Relaxed crystal structures

Sb3Se4 (C2/m), relaxed in vdW-DF-cx:
{"group": "C2/m", "cell": {"a": 7.481, "b": 3.871, "c": 13.756, "beta": 109.22}, "sites": [["Sb", "2a", 0, 0, 0], ["Sb", "4i", 0.5398, 0, 0.2787], ["Se", "4i", 0.2922, 0, 0.3923], ["Se", "4i", 0.2332, 0, 0.8694]]}

SnSb2Te3 (P-3m1), relaxed in vdW-DF-cx:
{"group": "P-3m1", "cell": {"a": 4.255, "c": 23.804}, "sites": [["Sn", "2d", "1/3", "2/3", 0.2061], ["Sb", "2c", 0, 0, 0.3726], ["Sb", "2d", "1/3", "2/3", 0.9667], ["Te", "2c", 0, 0, 0.133], ["Te", "2d", "1/3", "2/3", 0.4465], ["Te", "2d", "1/3", "2/3", 0.7099]]}

SbSe2 (C2/m), relaxed in vdW-DF-cx:
{"group": "C2/m", "cell": {"a": 16.403, "b": 4.041, "c": 11.864, "beta": 126.89}, "sites": [["Sb", "4i", 0.1139, 0, 0.4009], ["Sb", "4i", 0.1938, 0, 0.086], ["Se", "4i", 0.1571, 0, 0.8368], ["Se", "4i", 0.2899, 0, 0.656], ["Se", "4i", 0.4111, 0, 0.4495], ["Se", "4i", 0.4657, 0, 0.0659]]}

Sb4Te3Se3 (Cm), relaxed in vdW-DF-cx:
{"group": "Cm", "cell": {"a": 19.688, "b": 4.152, "c": 7.192, "beta": 97.08}, "sites": [["Sb", "2a", 0, 0, 0], ["Sb", "2a", 0.1836, 0, 0.3895], ["Sb", "2a", 0.4969, 0, 0.4995], ["Sb", "2a", 0.6823, 0, 0.9], ["Te", "2a", 0.4082, 0, 0.8074], ["Te", "2a", 0.773, 0, 0.5919], ["Te", "2a", 0.9074, 0, 0.298], ["Se", "2a", 0.0921, 0, 0.6974], ["Se", "2a", 0.2611, 0, 0.0892], ["Se", "2a", 0.5904, 0, 0.1986]]}

Sb4Te3Se3 (Cm), relaxed in r2SCAN:
{"group": "Cm", "cell": {"a": 20.894, "b": 4.182, "c": 7.237, "beta": 96.84}, "sites": [["Sb", "2a", 0.0047, 0, 0.0016], ["Sb", "2a", 0.1809, 0, 0.3889], ["Sb", "2a", 0.5014, 0, 0.5023], ["Sb", "2a", 0.6765, 0, 0.9], ["Te", "2a", 0.4191, 0, 0.8083], ["Te", "2a", 0.7631, 0, 0.589], ["Te", "2a", 0.9184, 0, 0.3051], ["Se", "2a", 0.0914, 0, 0.7018], ["Se", "2a", 0.2497, 0, 0.0882], ["Se", "2a", 0.5908, 0, 0.1967]]}

Sb2S (P-3m1), relaxed in vdW-DF-cx:
{"group": "P-3m1", "cell": {"a": 4.114, "c": 16.217}, "sites": [["Sb", "2c", 0, 0, 0.324], ["Sb", "2d", "1/3", "2/3", 0.1014], ["Sb", "2d", "1/3", "2/3", 0.4239], ["S", "1a", 0, 0, 0], ["S", "2d", "1/3", "2/3", 0.8152]]}

Sb2S (C2/m), relaxed in vdW-DF-cx:
{"group": "C2/m", "cell": {"a": 10.453, "b": 4.177, "c": 8.202, "beta": 104.84}, "sites": [["Sb", "4i", 0.2068, 0, 0.8727], ["Sb", "4i", 0.3482, 0, 0.4954], ["S", "4i", 0.4273, 0, 0.8067]]}

GeSb4Te7 (P-3m1), relaxed in vdW-DF-cx:
{"group": "P-3m1", "cell": {"a": 4.268, "c": 23.427}, "sites": [["Ge", "1a", 0, 0, 0], ["Sb", "2d", "1/3", "2/3", 0.1563], ["Sb", "2d", "1/3", "2/3", 0.4156], ["Te", "1b", 0, 0, 0.5], ["Te", "2c", 0, 0, 0.2298], ["Te", "2d", "1/3", "2/3", 0.6581], ["Te", "2d", "1/3", "2/3", 0.9289]]}
